Relaxed structures: Pnma CaSc2O4(001) on I41/amd ScVO4(110)

2 cells of CaSc2O4(001) on 2 of ScVO4(110), with [010] along [001]; the film is strained by +1.7% and −2.6% in the plane and +0.4% along its normal. The learned potential PET-MAD placed the film on the substrate, for up to three pairs of terminations. DFT then relaxed up to 6 Å on each side of the interface, with the rest of the substrate held and the rest of the film rigid, and the same atoms of each slab alone.

The interface (16 Ca, 128 O, 48 Sc and 16 V atoms), relaxed in r2SCAN+rVV10:
208
Lattice="3.2922 5.1561 0 -8.0754 5.1561 0 0 0 56" pbc="T T F"
O -1.333 1.105 7.621
O -1.035 4.062 7.618
O -3.725 6.261 7.621
O -3.426 9.218 7.618
V -1.192 2.584 8.456
V -3.584 7.74 8.456
Sc -5.231 5.165 8.714
Sc 0.453 5.165 8.714
O -2.611 2.284 9.426
O 0.211 2.877 9.443
O -5.003 7.44 9.426
O -2.18 8.033 9.443
O -3.781 4.738 10.079
O 1.903 4.738 10.079
O -6.685 5.58 10.076
O -1.001 5.58 10.076
Sc -4.035 2.58 10.926
Sc -6.427 7.736 10.926
V 0.002 0.001 10.981
V -2.39 5.157 10.981
O -0.193 1.397 11.909
O -2.193 3.754 11.899
O -2.585 6.553 11.909
O -4.584 8.91 11.899
O -5.047 3.737 12.441
O 0.637 3.737 12.441
O -5.417 6.574 12.438
O 0.267 6.574 12.438
Sc -1.196 2.578 13.366
V -5.234 5.156 13.366
V 0.45 5.156 13.366
Sc -3.587 7.734 13.366
O -6.602 4.733 14.291
O -0.918 4.733 14.291
O -3.865 5.579 14.291
O 1.818 5.579 14.291
O 0.278 2.155 14.836
O -2.67 3.001 14.836
O -2.114 7.311 14.836
O -5.061 8.157 14.836
Sc 0 0 15.761
V -4.038 2.578 15.761
V 1.646 2.578 15.761
Sc -2.392 5.156 15.761
O -4.229 3.997 16.686
O 1.454 3.997 16.686
O -6.237 6.315 16.686
O -0.554 6.315 16.686
O -1.004 1.159 17.231
O -1.388 3.997 17.231
O -3.396 6.315 17.231
O -3.779 9.153 17.231
V -1.196 2.578 18.156
Sc -5.234 5.156 18.156
Sc 0.45 5.156 18.156
V -3.587 7.734 18.156
O -2.564 2.155 19.081
O 0.172 3.001 19.081
O -4.955 7.311 19.081
O -2.219 8.157 19.081
O -3.76 4.733 19.626
O 1.924 4.733 19.626
O -6.707 5.579 19.626
O -1.023 5.579 19.626
V 0 0 20.551
Sc -4.038 2.578 20.551
Sc 1.646 2.578 20.551
V -2.392 5.156 20.551
O -4.628 8.851 21.39
O -0.195 1.395 21.515
O -2.198 3.729 21.498
O -2.594 6.575 21.468
O -5.027 3.832 21.846
O 0.638 3.754 22.009
O -5.344 6.576 22.046
O 0.191 6.535 22.093
V -5.16 5.116 22.931
Sc -3.724 7.793 22.864
Sc -1.28 2.437 23.01
V 0.36 5.088 22.992
O -6.664 4.768 23.639
O 1.732 5.506 23.876
O -0.991 4.508 23.959
O -3.81 5.421 23.954
O -2.064 7.733 24.069
O -5.311 8.302 24.211
O 0.268 2.102 24.474
O -2.778 2.51 24.7
Sc -7.943 5.104 25.244
Sc -2.452 4.489 25.401
V -1.109 7.542 25.366
V -6.414 7.727 25.353
O -5.75 6.354 26.038
O -1.94 6.257 26.225
O -4.247 3.806 26.335
O -3.874 8.911 26.318
O 1.353 3.699 26.712
O -0.244 1.073 26.995
O -1.636 3.869 27.458
Ca -6.075 4.878 27.809
Ca -4.383 7.446 27.802
O 0.158 6.449 27.927
Sc 0.042 2.678 28.17
Sc 1.779 5.279 28.198
Sc -3.418 3.224 28.32
Sc -1.668 5.768 28.32
O -3.787 5.317 28.626
O -2.166 7.841 28.657
O -6.325 6.861 29.125
O -4.675 9.395 29.188
O 0.589 4.181 29.623
O -0.994 1.651 29.667
O -3.361 3.192 30.355
O -1.713 5.735 30.37
Sc -7.453 5.752 30.595
Sc -5.822 8.327 30.583
Sc -3.768 5.254 30.723
Sc -2.135 7.825 30.733
Ca 0.502 6.132 31.105
Ca -1.142 3.55 31.172
O -5.736 4.68 31.337
O -4.096 7.257 31.346
O 0.963 2.191 31.842
O 2.59 4.783 31.826
O -3.062 4.777 32.596
O -1.416 7.355 32.596
O -1.708 2.089 33.089
O -0.062 4.667 33.089
Ca -5.22 6.156 33.299
Ca -3.574 8.735 33.299
Sc 0.239 2.66 33.745
Sc 1.885 5.238 33.745
Sc -3.41 3.186 33.829
Sc -1.764 5.764 33.829
O -7.451 5.765 34.173
O -5.805 8.343 34.173
O -5.064 4.231 34.728
O -3.417 6.809 34.728
O -2.256 4.266 35.291
O -0.61 6.844 35.291
O 0.129 2.729 35.847
O 1.776 5.307 35.847
Sc -3.91 5.308 36.19
Sc -2.264 7.886 36.19
Sc -7.56 5.836 36.274
Sc -5.914 8.414 36.274
Ca -2.101 2.341 36.72
Ca -0.455 4.918 36.72
O -5.614 6.406 36.929
O -3.967 8.984 36.929
O -4.26 3.72 37.422
O -2.614 6.298 37.422
O -0.222 1.142 38.172
O 1.424 3.72 38.172
O -1.576 3.828 38.665
O 0.07 6.406 38.665
Ca -6.139 4.919 38.875
Ca -4.493 7.497 38.875
Sc -3.522 3.256 39.319
Sc -1.876 5.834 39.319
Sc 0.127 2.731 39.404
Sc 1.773 5.309 39.404
O -3.908 5.307 39.747
O -2.262 7.885 39.747
O -6.296 6.843 40.301
O -4.65 9.421 40.301
O -1.025 1.652 40.867
O 0.621 4.23 40.867
O -3.412 3.187 41.42
O -1.766 5.765 41.42
Sc -3.799 5.236 41.847
Sc -7.448 5.765 41.765
Sc -2.153 7.814 41.847
Sc -5.802 8.343 41.765
Ca -1.183 3.58 42.295
Ca 0.463 6.158 42.295
O -5.746 4.666 42.503
O -4.1 7.244 42.503
O 0.979 2.197 42.998
O 2.625 4.775 42.998
O -3.016 4.749 43.673
O -1.37 7.327 43.673
O -1.646 2.06 44.202
O 0 4.638 44.202
Ca -5.152 6.111 44.51
Ca -3.506 8.689 44.51
Sc 0.243 2.669 44.865
Sc -3.411 3.186 44.914
Sc 1.889 5.247 44.865
Sc -1.765 5.764 44.914
O -7.461 5.771 45.322
O -5.814 8.35 45.322
O -4.976 4.185 45.809
O -3.33 6.763 45.809
O -2.099 4.165 46.262
O -0.453 6.744 46.262
O 0.207 2.694 47.295
O 1.853 5.272 47.295
Sc -7.367 5.713 47.327
Sc -5.721 8.291 47.327
Sc -3.792 5.248 47.436
Sc -2.146 7.826 47.436
Ca -2.121 2.366 47.634
Ca -0.475 4.944 47.634
O -5.536 6.358 47.761
O -3.89 8.936 47.761
O -3.898 3.501 48.366
O -2.252 6.079 48.366

The strained slab of Pnma CaSc2O4(001) alone (16 Ca, 64 O and 32 Sc atoms), relaxed in r2SCAN+rVV10:
112
Lattice="3.2922 5.1561 0 -8.0754 5.1561 0 0 0 34.56" pbc="T T F"
O 0.139 0.898 6.705
O 1.785 3.476 6.705
O -1.502 3.76 7.299
O 0.145 6.338 7.299
Ca -6.168 4.925 7.439
Ca -4.522 7.503 7.439
Sc 0.242 2.647 7.642
Sc 1.888 5.225 7.642
Sc -3.33 3.113 7.748
Sc -1.684 5.691 7.748
O -3.828 5.245 7.808
O -2.181 7.823 7.808
O -6.149 6.727 8.802
O -4.503 9.305 8.802
O -0.939 1.585 9.259
O 0.707 4.163 9.259
O -3.41 3.163 9.757
O -1.764 5.741 9.757
Sc -3.784 5.217 10.214
Sc -7.446 5.74 10.16
Sc -2.138 7.795 10.214
Sc -5.8 8.318 10.16
Ca -1.11 3.509 10.576
Ca 0.536 6.087 10.576
O -5.683 4.615 10.857
O -4.037 7.193 10.857
O 1.026 2.145 11.396
O 2.672 4.723 11.396
O -3.059 4.754 12.08
O -1.413 7.332 12.08
O -1.705 2.066 12.573
O -0.059 4.644 12.573
Ca -5.217 6.133 12.783
Ca -3.571 8.711 12.783
Sc 0.242 2.637 13.229
Sc 1.888 5.215 13.229
Sc -3.407 3.163 13.312
Sc -1.761 5.741 13.312
O -7.448 5.742 13.657
O -5.802 8.32 13.657
O -5.06 4.207 14.212
O -3.414 6.785 14.212
O -2.253 4.243 14.774
O -0.607 6.821 14.774
O 0.132 2.706 15.331
O 1.779 5.284 15.331
Sc -3.907 5.285 15.674
Sc -2.261 7.863 15.674
Sc -7.557 5.813 15.758
Sc -5.911 8.391 15.758
Ca -2.098 2.317 16.203
Ca -0.452 4.895 16.203
O -5.611 6.383 16.413
O -3.964 8.961 16.413
O -4.257 3.697 16.905
O -2.611 6.275 16.905
O -0.219 1.119 17.656
O 1.427 3.697 17.656
O -1.573 3.805 18.148
O 0.073 6.383 18.148
Ca -6.136 4.896 18.359
Ca -4.49 7.474 18.359
Sc -3.519 3.233 18.803
Sc -1.873 5.811 18.803
Sc 0.13 2.707 18.888
Sc 1.776 5.285 18.888
O -3.905 5.284 19.231
O -2.259 7.862 19.231
O -6.293 6.82 19.785
O -4.647 9.398 19.785
O -1.022 1.629 20.351
O 0.624 4.207 20.351
O -3.409 3.164 20.904
O -1.763 5.742 20.904
Sc -7.445 5.742 21.248
Sc -5.798 8.32 21.248
Sc -3.796 5.213 21.331
Sc -2.15 7.791 21.331
Ca -1.18 3.557 21.778
Ca 0.466 6.135 21.778
O -5.742 4.643 21.986
O -4.096 7.221 21.986
O 0.982 2.174 22.482
O 2.629 4.752 22.482
O -3.013 4.726 23.156
O -1.367 7.304 23.156
O -1.643 2.037 23.685
O 0.003 4.615 23.685
Ca -5.149 6.088 23.994
Ca -3.503 8.666 23.994
Sc 0.247 2.646 24.348
Sc 1.893 5.224 24.348
Sc -3.408 3.163 24.397
Sc -1.762 5.741 24.397
O -7.458 5.748 24.805
O -5.811 8.326 24.805
O -4.973 4.162 25.292
O -3.327 6.74 25.292
O -2.096 4.142 25.746
O -0.45 6.72 25.746
O 0.21 2.671 26.779
O 1.856 5.249 26.779
Sc -7.364 5.689 26.811
Sc -5.718 8.268 26.811
Sc -3.789 5.225 26.92
Sc -2.143 7.803 26.92
Ca -2.118 2.343 27.117
Ca -0.472 4.921 27.117
O -5.533 6.335 27.244
O -3.887 8.913 27.244
O -3.895 3.478 27.849
O -2.249 6.056 27.849
